Relaxed structures from a DFT study of interstitial H in amorphous In-Ga-Zn oxide (In:Ga:Zn = 4:1:1)

They can include metastable forms and reference structures, such as a clean host or a free molecule. Learned potentials proposed many of the starting structures, and made any amorphous part.

A periodic cell (Ga12HIn48O102Zn12, charge +1), relaxed in r2SCAN:
175
Lattice="13.1745 0 0 0 13.1745 0 0 0 13.1745" pbc="T T T"
O 7.004 9.47 0.05
In 7.757 0.36 0.155
In 10.273 3.72 0.239
Zn 3.627 8.678 0.307
In 5.653 11.071 0.314
O 1.202 12.734 0.418
Ga 2.899 0.213 0.482
O 7.848 6.617 0.544
Ga 10.948 7.147 0.487
O 12.775 7.289 0.72
O 1.397 3.409 0.805
O 4.882 7.158 0.804
Ga 10.73 10.697 0.828
Ga 6.595 7.924 0.871
O 6.255 1.809 1.099
O 12.632 10.353 1.134
O 2.094 9.719 1.242
O 8.995 1.663 1.331
Zn 12.989 2.495 1.334
In 0.545 5.406 1.257
O 3.516 1.668 1.445
O 4.072 12.238 1.367
O 11.229 12.45 1.359
O 3.828 4.717 1.554
O 7.007 12.279 1.712
O 11.991 4.273 1.756
O 4.774 9.741 1.844
O 9.223 4.337 1.967
In 0.032 12.348 2.098
Zn 5.388 0.366 2.181
In 7.578 3.036 2.167
Ga 2.886 3.211 2.209
O 10.247 7.222 2.185
In 0.458 8.673 2.215
O 9.668 10.189 2.287
Ga 3.236 10.842 2.365
In 10.47 0.815 2.475
O 1.474 6.727 2.492
In 5.113 5.949 2.596
In 8.425 6.294 2.603
O 12.657 1.164 2.697
O 6.778 7.732 2.734
Zn 8.313 11.48 2.946
O 6.816 4.919 3.141
O 1.809 11.988 3.146
Ga 10.31 8.758 3.256
O 1.473 3.265 3.477
In 10.792 4.284 3.512
O 12.088 8.911 3.603
In 5.564 9.244 3.714
O 4.218 7.438 3.792
O 4.129 3.307 3.861
O 10.336 2.283 3.988
Ga 2.333 7.113 4.017
O 9.557 12.769 4.016
O 4.915 0.448 4.056
O 7.191 2.444 4.164
O 1.597 8.784 4.154
O 3.987 10.856 4.19
O 7.007 10.768 4.287
In 13.069 2.106 4.546
O 9.383 5.532 4.468
Ga 5.382 2.196 4.601
O 9.206 8.34 4.636
In 2.789 12.92 4.756
O 12.357 4.04 4.883
In 8.868 1.401 5.219
In 2.538 3.793 5.18
In 7.699 4.625 5.324
O 2.744 5.851 5.251
Zn 2.498 10.012 5.282
Zn 12.643 8.661 5.401
In 5.84 12.132 5.466
O 12.567 0.332 5.571
In 10.9 12.169 5.622
O 1.816 1.437 5.682
In 4.729 6.731 5.738
O 6.094 8.434 5.687
In 8.003 9.562 5.824
O 5.876 5.122 6.116
Zn 9.74 7.006 6.068
O 7.252 0.361 6.213
O 11.806 10.381 6.236
O 1.679 11.639 6.203
Zn 12.211 5.226 6.32
O 5.197 2.416 6.42
O 11.709 7.158 6.356
O 8.435 3.054 6.546
O 9.268 11.083 6.529
O 4.175 12.983 6.47
O 0.959 8.69 6.827
O 9.935 0.477 6.855
O 3.723 9.851 6.866
Ga 0.547 0.582 7.101
O 8.481 5.798 7.137
O 2.633 3.649 7.223
O 6.621 10.871 7.189
O 3.745 7.267 7.432
O 9.079 8.517 7.421
In 3.503 1.783 7.47
O 0.633 5.508 7.505
In 0.271 10.602 7.526
In 6.849 2.086 7.603
In 5.545 9.101 7.695
In 3.204 11.739 7.784
In 8.19 12.398 7.804
O 12.808 2.052 7.899
Ga 2.572 8.655 7.916
O 11.346 4.776 8.038
Zn 6.329 5.409 7.999
In 10.339 10.06 8.119
In 9.367 4.25 8.245
In 2.682 5.527 8.226
In 12.906 7.336 8.185
O 12.726 12.47 8.222
O 2.058 0.43 8.298
In 11.057 0.991 8.505
O 6.483 7.338 8.521
In 13.134 3.92 8.813
O 12.201 9.343 8.825
O 2.022 10.265 8.854
O 7.001 3.712 8.987
O 7.165 0.614 9.083
O 4.593 5.333 9.149
O 1.748 7.445 9.095
In 8.525 7.44 9.108
O 9.815 11.933 9.147
O 9.679 2.418 9.202
O 4.225 1.869 9.461
O 4.584 9.061 9.547
O 4.138 12.203 9.65
O 1.616 4.728 9.987
O 9.272 5.661 9.981
O 9.721 9.092 10.094
Zn 13.077 12.186 10.127
In 5.189 3.688 10.309
O 12.397 6.939 10.311
In 5.283 7.198 10.336
In 2.533 0.585 10.39
In 5.586 0.295 10.53
O 11.74 0.539 10.497
In 3.368 10.445 10.539
In 8.227 2.281 10.66
O 12.175 3.758 10.73
Zn 11.134 5.465 10.713
In 11.745 8.953 10.903
In 1.412 6.865 11.018
O 7.504 7.676 11.034
O 1.629 11.837 11.001
O 1.012 1.838 11.181
In 10.238 12.298 11.187
Ga 12.322 2.038 11.393
O 6.233 2.141 11.393
O 12.088 11.034 11.397
O 5.885 5.448 11.55
O 3.512 7.32 11.619
O 9.01 0.688 11.722
In 1.739 3.662 11.829
In 8.033 5.696 11.848
O 3.83 3.634 12.002
O 0.598 8.741 11.963
In 8.639 9.258 11.957
O 3.766 0.657 12.08
O 6.441 12.395 12.086
O 8.597 3.707 12.164
O 3.977 10.253 12.426
O 10.489 5.721 12.603
O 1.675 5.639 12.654
In 0.835 10.805 12.704
O 9.425 11.136 12.699
In 4.016 5.607 12.783
H 0.236 8.221 12.761
O 10.581 8.747 12.789
Zn 4.83 2.222 12.985
O 11.673 2.19 13.091

A periodic cell (Ga12HIn48O102Zn12, charge +1), relaxed in HSE06:
175
Lattice="13.1745 0 0 0 13.1745 0 0 0 13.1745" pbc="T T T"
O 7.035 9.466 0.054
In 7.748 0.348 0.165
In 10.286 3.759 0.221
Zn 3.637 8.693 0.337
In 5.668 11.057 0.308
O 1.216 12.727 0.42
Ga 2.911 0.211 0.476
O 7.822 6.578 0.525
Ga 10.958 7.158 0.486
O 12.776 7.308 0.738
O 1.397 3.437 0.818
O 4.893 7.16 0.791
Ga 6.609 7.917 0.859
Ga 10.745 10.738 0.859
O 6.262 1.798 1.103
O 12.637 10.374 1.136
In 0.545 5.43 1.248
Zn 12.974 2.535 1.348
O 2.098 9.733 1.252
O 8.979 1.602 1.358
O 3.51 1.678 1.422
O 4.078 12.232 1.355
O 11.256 12.47 1.412
O 3.848 4.725 1.552
O 7.012 12.255 1.707
O 11.995 4.312 1.773
O 4.792 9.748 1.845
O 9.229 4.3 1.947
In 0.058 12.389 2.102
Zn 5.403 0.339 2.186
In 7.598 2.993 2.188
Ga 2.897 3.216 2.2
O 10.197 7.248 2.154
In 0.464 8.685 2.219
O 9.688 10.205 2.303
Ga 3.241 10.85 2.369
In 10.465 0.815 2.514
O 1.505 6.746 2.453
In 5.143 5.952 2.577
In 8.424 6.248 2.562
O 12.654 1.196 2.715
O 6.79 7.719 2.719
Zn 8.315 11.481 2.969
O 6.824 4.898 3.12
O 1.818 12.021 3.149
Ga 10.302 8.752 3.255
O 1.512 3.257 3.499
In 10.788 4.259 3.514
O 12.085 8.865 3.591
In 5.576 9.237 3.707
O 4.245 7.425 3.779
O 4.153 3.28 3.852
O 10.257 2.294 3.977
Ga 2.355 7.114 3.98
O 4.926 0.421 4.066
O 9.569 12.77 4.053
O 7.187 2.417 4.166
O 1.597 8.766 4.157
O 3.97 10.826 4.179
O 6.997 10.766 4.307
O 9.376 5.522 4.429
In 13.136 2.105 4.555
Ga 5.39 2.168 4.608
O 9.226 8.373 4.666
In 2.799 12.897 4.776
O 12.338 3.998 4.884
In 8.86 1.399 5.244
In 2.603 3.808 5.165
O 2.759 5.854 5.211
In 7.71 4.639 5.326
Zn 2.497 9.994 5.295
Zn 12.627 8.666 5.404
In 5.854 12.133 5.492
O 12.557 0.362 5.591
O 1.827 1.409 5.695
In 4.722 6.746 5.735
O 6.083 8.447 5.689
In 10.904 12.185 5.656
In 8.005 9.573 5.839
O 5.884 5.149 6.09
Zn 9.741 7.023 6.078
O 7.263 0.351 6.232
O 11.815 10.4 6.23
O 1.683 11.627 6.211
Zn 12.216 5.212 6.315
O 5.197 2.38 6.427
O 11.716 7.15 6.368
O 8.411 3.058 6.544
O 4.177 12.954 6.473
O 9.272 11.086 6.552
O 0.962 8.701 6.844
O 9.939 0.483 6.887
O 3.722 9.848 6.886
Ga 0.545 0.581 7.114
O 8.49 5.793 7.108
O 2.664 3.658 7.193
O 6.629 10.861 7.2
O 3.713 7.246 7.415
O 9.06 8.524 7.442
In 3.496 1.784 7.473
O 0.621 5.504 7.521
In 0.268 10.601 7.527
In 6.85 2.086 7.612
In 5.544 9.107 7.694
In 3.194 11.735 7.792
In 8.194 12.398 7.822
O 12.828 2.051 7.938
Ga 2.584 8.657 7.943
O 11.328 4.718 8.006
Zn 6.304 5.408 7.985
In 10.325 10.058 8.133
In 9.347 4.263 8.241
In 2.664 5.516 8.227
In 12.92 7.35 8.175
O 12.735 12.466 8.222
O 2.065 0.431 8.304
In 11.059 1.056 8.506
O 6.47 7.342 8.526
In 13.113 3.933 8.824
O 12.185 9.347 8.816
O 2.021 10.273 8.865
O 6.968 3.72 8.969
O 7.14 0.605 9.074
O 4.57 5.327 9.143
O 1.744 7.437 9.1
In 8.505 7.463 9.127
O 9.625 2.423 9.186
O 9.777 11.895 9.17
O 4.206 1.872 9.461
O 4.535 9.038 9.519
O 4.139 12.202 9.651
O 1.602 4.708 9.985
O 9.257 5.679 9.963
O 9.719 9.089 10.1
Zn 13.071 12.194 10.124
In 5.176 3.687 10.297
O 12.397 6.949 10.288
In 5.244 7.183 10.311
In 2.529 0.592 10.392
In 5.582 0.297 10.53
O 11.717 0.558 10.49
In 3.376 10.457 10.541
In 8.227 2.275 10.681
O 12.133 3.75 10.702
Zn 11.123 5.484 10.708
In 11.743 8.957 10.891
In 1.405 6.863 11.013
O 7.507 7.683 11.04
O 1.63 11.844 11.01
O 1.012 1.851 11.196
In 10.229 12.3 11.176
Ga 12.321 2.049 11.392
O 6.23 2.15 11.37
O 12.089 11.038 11.384
O 5.873 5.453 11.522
O 3.504 7.279 11.6
O 8.985 0.669 11.723
In 1.753 3.665 11.837
In 8 5.694 11.82
O 3.835 3.647 12
O 0.591 8.746 11.962
In 8.664 9.252 11.965
O 3.76 0.661 12.069
O 8.623 3.728 12.133
O 6.421 12.411 12.099
O 4.028 10.216 12.4
O 1.648 5.634 12.636
O 10.527 5.727 12.605
In 0.801 10.82 12.695
O 9.47 11.129 12.7
In 4.021 5.609 12.782
H 0.234 8.238 12.758
O 10.591 8.725 12.753
Zn 4.835 2.218 12.983
O 11.674 2.235 13.085

A periodic cell (Ga12HIn48O102Zn12, charge -1), relaxed in r2SCAN:
175
Lattice="13.1745 0 0 0 13.1745 0 0 0 13.1745" pbc="T T T"
O 6.872 9.377 0.023
In 7.698 0.269 0.19
In 10.316 3.82 0.213
In 5.556 10.986 0.348
O 8.209 6.821 0.449
O 1.124 12.813 0.437
Ga 2.857 0.186 0.495
Ga 10.978 7.202 0.496
Zn 3.351 8.757 0.482
O 1.235 3.391 0.7
O 12.809 7.337 0.653
Ga 10.672 10.704 0.825
H 2.803 7.365 0.91
Ga 6.686 7.802 0.913
O 5.407 6.499 0.955
O 6.213 1.815 1.141
O 12.536 10.368 1.136
In 0.534 5.486 1.189
Zn 12.867 2.467 1.313
O 1.92 10.005 1.283
O 8.92 1.547 1.376
O 3.465 1.671 1.438
O 4.02 12.22 1.411
O 11.182 12.467 1.359
O 3.381 4.809 1.62
O 12.002 4.282 1.752
O 6.923 12.214 1.754
O 4.622 9.68 1.917
Ga 2.621 3.171 1.993
O 9.255 4.328 1.952
In 13.164 12.327 2.12
Zn 5.337 0.357 2.21
In 7.631 2.997 2.177
In 0.427 8.687 2.159
O 10.379 7.225 2.252
O 9.668 10.191 2.326
In 10.436 0.798 2.516
Ga 3.141 10.861 2.504
In 8.507 6.32 2.584
O 12.611 1.17 2.717
In 5.005 5.427 2.743
O 7.106 7.952 2.718
O 1.059 6.661 2.793
Zn 8.275 11.439 2.965
O 6.954 4.918 3.169
O 1.749 12.075 3.211
Ga 10.37 8.784 3.291
O 1.538 3.098 3.492
In 10.835 4.277 3.514
O 4.377 7.255 3.668
O 12.158 9.018 3.663
In 5.628 9.137 3.654
Ga 2.445 7.165 3.821
O 4.344 3.573 3.867
O 1.996 8.946 3.856
O 10.26 2.3 3.988
O 9.519 12.748 4.044
O 4.858 0.561 4.079
O 7.207 2.433 4.174
O 6.978 10.74 4.304
O 4.001 11.027 4.28
O 9.448 5.542 4.48
In 13.098 2.049 4.583
Ga 5.407 2.265 4.633
O 9.319 8.387 4.72
In 2.777 12.93 4.812
O 12.397 3.991 4.887
In 2.585 3.904 5.063
In 8.829 1.38 5.239
O 2.728 5.945 5.16
In 7.751 4.625 5.32
Zn 2.474 9.993 5.354
In 5.759 12.106 5.439
Zn 12.523 8.648 5.481
O 12.528 0.268 5.561
In 10.856 12.139 5.644
O 1.761 1.399 5.734
In 4.709 6.72 5.714
O 6.067 8.426 5.67
In 7.988 9.549 5.83
O 5.917 5.144 6.084
Zn 9.741 6.997 6.11
O 7.199 0.332 6.209
Zn 12.225 5.208 6.311
O 11.759 10.365 6.29
O 1.653 11.65 6.262
O 5.182 2.434 6.449
O 11.698 7.131 6.423
O 4.163 13.008 6.532
O 8.409 3.037 6.569
O 9.234 11.066 6.561
O 0.994 8.695 6.766
O 9.888 0.46 6.866
O 3.707 9.856 6.891
Ga 0.521 0.508 7.104
O 2.675 3.697 7.072
O 8.484 5.784 7.152
O 6.586 10.85 7.199
O 3.725 7.23 7.411
In 3.446 1.821 7.471
O 0.609 5.502 7.516
O 9.052 8.518 7.453
In 0.255 10.574 7.548
In 6.818 2.063 7.631
In 5.516 9.094 7.697
In 3.201 11.741 7.84
In 8.127 12.372 7.807
O 12.756 1.992 7.852
O 11.324 4.689 7.995
Zn 6.329 5.386 7.977
Ga 2.618 8.633 8.006
In 2.665 5.491 8.242
In 12.94 7.329 8.23
In 10.312 10.054 8.178
O 12.675 12.442 8.238
O 2.03 0.439 8.321
In 9.341 4.229 8.279
In 11.009 0.972 8.51
O 6.473 7.35 8.497
In 13.114 3.846 8.768
O 12.188 9.323 8.825
O 1.965 10.265 8.845
O 7.012 3.686 9.011
O 7.099 0.57 9.091
O 4.613 5.277 9.079
O 1.755 7.375 9.136
In 8.524 7.449 9.138
O 9.636 2.393 9.236
O 9.75 11.928 9.165
O 4.197 1.861 9.468
O 4.381 9.005 9.475
O 4.083 12.13 9.732
O 1.735 4.311 9.761
O 9.296 5.67 9.996
O 9.746 9.08 10.151
Zn 13.02 12.225 10.154
In 5.154 3.695 10.34
In 5.264 7.153 10.277
In 2.497 0.603 10.405
O 12.431 6.983 10.355
O 11.668 0.562 10.501
In 5.536 0.256 10.557
In 3.163 10.373 10.61
In 8.186 2.299 10.706
O 12.178 3.767 10.713
Zn 11.184 5.504 10.716
O 7.468 7.693 10.998
In 11.836 9.009 10.959
O 1.568 11.931 11.006
O 0.966 1.802 11.248
In 1.408 7.194 11.195
In 10.159 12.296 11.209
Ga 12.29 2.048 11.394
O 6.19 2.12 11.405
O 11.978 11.117 11.425
O 5.929 5.42 11.466
O 3.566 7.189 11.495
O 0.826 9.141 11.552
O 8.903 0.659 11.732
In 1.727 3.674 11.73
In 8.003 5.714 11.84
In 8.613 9.198 12.025
O 3.735 0.666 12.103
O 3.824 3.694 12.086
O 6.342 12.352 12.141
O 8.598 3.736 12.192
O 1.554 5.616 12.505
O 3.913 10.139 12.455
O 10.614 5.754 12.6
In 0.763 10.864 12.725
O 9.311 11.143 12.742
O 10.588 8.812 12.825
In 3.952 5.7 12.879
Zn 4.812 2.214 12.991
O 11.569 2.184 13.065

A periodic cell (Ga12HIn48O102Zn12, charge -1), relaxed in HSE06:
175
Lattice="13.1745 0 0 0 13.1745 0 0 0 13.1745" pbc="T T T"
O 6.894 9.371 0.03
In 7.693 0.248 0.189
In 10.324 3.854 0.199
In 5.568 10.974 0.349
O 8.202 6.762 0.434
O 1.148 12.788 0.427
Ga 2.87 0.187 0.481
Ga 10.969 7.221 0.501
Zn 3.361 8.778 0.513
O 1.223 3.426 0.707
O 12.787 7.359 0.702
Ga 10.687 10.719 0.835
O 5.409 6.507 0.946
H 2.819 7.346 0.855
Ga 6.713 7.78 0.891
O 6.219 1.805 1.135
O 12.552 10.386 1.136
In 0.502 5.508 1.172
Zn 12.848 2.499 1.316
O 1.929 10.002 1.312
O 8.902 1.474 1.405
O 3.449 1.685 1.408
O 4.028 12.224 1.4
O 11.2 12.471 1.397
O 3.437 4.779 1.605
O 6.924 12.191 1.744
O 11.99 4.306 1.765
O 9.253 4.278 1.935
O 4.636 9.699 1.945
Ga 2.611 3.179 1.977
In 0.005 12.353 2.103
Zn 5.353 0.344 2.213
In 7.648 2.945 2.196
O 10.329 7.237 2.237
In 0.428 8.694 2.183
O 9.678 10.199 2.328
In 10.433 0.781 2.548
Ga 3.15 10.893 2.507
In 8.505 6.264 2.553
O 12.608 1.192 2.722
In 5.033 5.419 2.731
O 1.11 6.66 2.749
O 7.129 7.919 2.698
Zn 8.274 11.433 2.979
O 6.963 4.883 3.156
O 1.743 12.105 3.208
Ga 10.346 8.777 3.29
O 1.584 3.09 3.512
In 10.823 4.239 3.517
In 5.67 9.094 3.636
O 4.397 7.232 3.669
O 12.139 8.981 3.658
Ga 2.462 7.157 3.814
O 4.382 3.584 3.892
O 1.973 8.916 3.894
O 10.203 2.293 3.977
O 4.866 0.556 4.082
O 9.53 12.74 4.076
O 7.207 2.399 4.175
O 6.962 10.729 4.312
O 3.965 11.06 4.286
O 9.442 5.522 4.446
In 13.144 2.044 4.582
Ga 5.417 2.253 4.647
O 9.317 8.414 4.744
In 2.774 12.922 4.825
O 12.38 3.955 4.881
In 2.639 3.916 5.057
O 2.739 5.949 5.157
In 8.82 1.37 5.257
In 7.761 4.634 5.324
Zn 2.486 10.004 5.351
In 5.755 12.103 5.448
Zn 12.498 8.662 5.49
O 12.515 0.297 5.58
O 1.761 1.377 5.744
In 4.707 6.726 5.72
O 6.056 8.431 5.668
In 10.859 12.155 5.676
In 7.985 9.564 5.849
O 5.931 5.167 6.07
Zn 9.739 7.014 6.117
O 7.203 0.314 6.219
Zn 12.233 5.198 6.302
O 11.768 10.388 6.295
O 1.648 11.642 6.276
O 11.698 7.126 6.431
O 5.187 2.407 6.463
O 4.159 12.992 6.532
O 8.391 3.034 6.562
O 9.238 11.069 6.583
O 0.976 8.7 6.796
O 9.887 0.464 6.893
O 3.704 9.854 6.906
Ga 0.518 0.511 7.117
O 2.692 3.697 7.058
O 8.501 5.774 7.121
O 6.589 10.833 7.196
O 3.714 7.23 7.411
In 3.446 1.824 7.48
O 0.599 5.504 7.528
O 9.04 8.528 7.474
In 6.826 2.061 7.639
In 0.253 10.578 7.564
In 5.51 9.091 7.699
In 3.189 11.742 7.839
In 8.121 12.366 7.818
O 12.77 1.99 7.889
O 11.314 4.636 7.958
Zn 6.314 5.38 7.972
Ga 2.597 8.631 7.99
In 2.651 5.483 8.243
In 12.94 7.339 8.224
In 10.302 10.057 8.193
O 12.688 12.441 8.246
O 2.039 0.443 8.325
In 9.335 4.241 8.272
In 11.008 1.026 8.511
O 6.473 7.345 8.5
In 13.102 3.856 8.768
O 12.174 9.336 8.824
O 1.985 10.258 8.861
O 6.991 3.691 8.997
O 7.074 0.558 9.078
O 4.593 5.272 9.071
O 1.752 7.373 9.132
O 9.59 2.4 9.22
In 8.513 7.474 9.156
O 9.712 11.899 9.184
O 4.18 1.869 9.474
O 4.431 9.015 9.496
O 4.096 12.144 9.715
O 1.721 4.303 9.754
O 9.289 5.69 9.976
O 9.745 9.084 10.158
Zn 13.017 12.233 10.165
In 5.146 3.7 10.329
O 12.42 6.998 10.326
In 5.247 7.141 10.258
In 2.49 0.61 10.406
O 11.651 0.583 10.493
In 5.535 0.267 10.557
In 3.225 10.401 10.596
In 8.19 2.3 10.722
O 12.149 3.764 10.683
Zn 11.181 5.522 10.713
O 7.481 7.705 11.009
In 11.828 9.018 10.955
O 1.581 11.926 11.006
In 1.407 7.204 11.181
In 10.155 12.302 11.198
O 0.971 1.822 11.259
O 6.19 2.133 11.385
Ga 12.293 2.063 11.387
O 5.932 5.429 11.434
O 11.972 11.127 11.42
O 3.552 7.147 11.463
O 0.772 9.116 11.586
O 8.881 0.646 11.727
In 1.738 3.692 11.726
In 7.986 5.713 11.807
In 8.624 9.217 12.02
O 3.734 0.671 12.087
O 3.825 3.718 12.075
O 6.323 12.358 12.146
O 8.629 3.757 12.155
O 1.504 5.625 12.486
O 3.923 10.139 12.453
O 10.659 5.765 12.604
In 0.772 10.849 12.722
O 9.337 11.15 12.739
O 10.582 8.815 12.817
In 3.95 5.715 12.883
Zn 4.81 2.222 12.986
O 11.568 2.224 13.053

A periodic cell (Ga12HIn48O102Zn12, charge +1), relaxed in r2SCAN:
175
Lattice="13.1745 0 0 0 13.1745 0 0 0 13.1745" pbc="T T T"
O 7.009 9.457 0.094
In 7.757 0.349 0.167
In 10.268 3.741 0.254
Zn 3.644 8.673 0.349
In 5.686 11.076 0.382
O 1.227 12.694 0.426
Ga 2.917 0.188 0.475
Ga 10.956 7.165 0.479
O 7.821 6.583 0.578
O 12.775 7.248 0.656
O 1.381 3.446 0.789
Ga 10.722 10.681 0.821
O 4.894 7.139 0.852
Ga 6.599 7.909 0.911
O 6.244 1.803 1.106
O 12.64 10.347 1.098
In 0.534 5.42 1.204
Zn 12.987 2.508 1.344
O 2.104 9.695 1.262
O 8.977 1.639 1.359
O 3.499 1.67 1.417
O 4.069 12.239 1.418
O 11.227 12.428 1.374
O 3.806 4.717 1.562
O 7.004 12.279 1.738
O 11.983 4.279 1.76
O 4.774 9.744 1.893
O 9.218 4.317 1.992
In 0.43 8.64 2.122
In 0.034 12.322 2.093
Zn 5.382 0.378 2.199
In 7.569 3.024 2.176
Ga 2.864 3.204 2.186
O 10.226 7.225 2.17
O 9.673 10.186 2.302
O 1.513 6.747 2.419
Ga 3.224 10.826 2.395
In 10.476 0.803 2.474
In 5.106 5.921 2.619
In 8.428 6.277 2.622
O 12.665 1.147 2.683
O 6.792 7.726 2.774
Zn 8.312 11.462 2.962
O 6.814 4.906 3.175
O 1.793 11.954 3.177
Ga 10.302 8.744 3.262
O 1.459 3.211 3.456
In 10.8 4.27 3.525
O 12.093 8.838 3.556
In 5.563 9.221 3.743
O 4.128 3.299 3.847
O 4.21 7.435 3.796
O 10.368 2.26 4.007
Ga 2.318 7.12 3.976
O 9.531 12.765 4.013
O 4.892 0.438 4.068
O 7.179 2.413 4.162
O 1.542 8.758 4.217
O 3.96 10.824 4.259
O 6.999 10.752 4.309
In 13.037 2.068 4.55
O 9.394 5.523 4.481
Ga 5.371 2.189 4.608
O 9.203 8.339 4.657
In 2.776 12.903 4.764
O 12.376 4.023 4.89
In 2.512 3.794 5.135
In 8.854 1.396 5.213
O 2.711 5.847 5.201
In 7.695 4.638 5.343
Zn 2.487 9.97 5.34
Zn 12.674 8.59 5.354
In 5.825 12.126 5.472
O 12.549 0.272 5.551
In 10.86 12.139 5.602
O 1.78 1.394 5.69
In 4.681 6.697 5.74
O 6.033 8.433 5.731
In 7.979 9.539 5.851
O 5.867 5.122 6.14
Zn 9.749 7.005 6.083
O 11.772 10.332 6.133
O 7.235 0.35 6.218
Zn 12.225 5.213 6.325
O 1.662 11.605 6.274
O 5.196 2.396 6.428
O 11.716 7.141 6.365
O 8.426 3.052 6.544
O 4.148 12.97 6.472
O 9.245 11.062 6.56
O 9.91 0.458 6.839
O 0.937 8.65 6.905
Ga 0.515 0.548 7.091
O 8.471 5.802 7.141
O 3.596 9.846 7.051
O 2.668 3.653 7.152
O 6.58 10.853 7.203
O 3.724 7.216 7.449
O 9.06 8.505 7.447
In 0.174 10.575 7.447
In 3.484 1.79 7.465
O 0.619 5.492 7.528
In 6.847 2.088 7.612
In 5.499 9.09 7.732
In 3.168 11.776 7.82
In 8.157 12.392 7.809
O 12.753 2.013 7.857
Zn 6.306 5.422 8.022
Ga 2.52 8.525 7.976
O 11.337 4.783 8.052
In 12.868 7.286 8.242
In 10.291 10.058 8.168
O 12.713 12.433 8.219
O 2.035 0.432 8.309
In 9.354 4.261 8.253
In 2.657 5.449 8.293
In 11.006 0.975 8.497
O 6.468 7.347 8.561
In 13.1 3.857 8.803
O 12.169 9.347 8.808
O 6.98 3.716 8.998
O 1.876 10.099 9.047
O 7.14 0.61 9.089
In 8.516 7.445 9.144
O 9.642 2.42 9.192
O 4.586 5.345 9.192
O 1.752 7.308 9.188
O 9.782 11.954 9.156
O 4.207 1.849 9.465
O 4.547 9.039 9.595
O 4.165 12.164 9.618
O 1.697 4.325 9.834
H 1.288 9.814 9.803
O 9.265 5.661 9.992
O 9.726 9.106 10.127
Zn 13.058 12.254 10.147
In 5.164 3.687 10.327
In 2.507 0.651 10.406
O 12.387 6.986 10.383
In 5.283 7.197 10.387
In 5.577 0.296 10.548
O 11.706 0.58 10.48
In 3.469 10.486 10.632
In 8.209 2.303 10.671
Zn 11.138 5.488 10.74
O 12.164 3.771 10.755
In 11.789 9.024 10.944
O 1.652 11.916 10.944
O 7.507 7.685 11.069
In 1.376 7.172 11.222
In 10.21 12.322 11.2
O 0.973 1.785 11.308
Ga 12.291 2.049 11.424
O 6.217 2.149 11.399
O 0.805 9.16 11.405
O 12.027 11.126 11.407
O 5.873 5.457 11.58
O 8.99 0.711 11.73
O 3.53 7.402 11.73
In 1.717 3.661 11.795
In 8.035 5.7 11.874
O 3.818 3.636 12.021
In 8.637 9.279 11.981
O 3.787 0.632 12.071
O 6.433 12.385 12.102
O 8.582 3.707 12.189
O 4.005 10.294 12.516
O 1.658 5.643 12.557
O 10.436 5.745 12.608
In 0.85 10.816 12.67
O 9.385 11.164 12.725
In 3.997 5.612 12.801
O 10.59 8.797 12.819
Zn 4.821 2.226 12.994
O 11.639 2.187 13.121
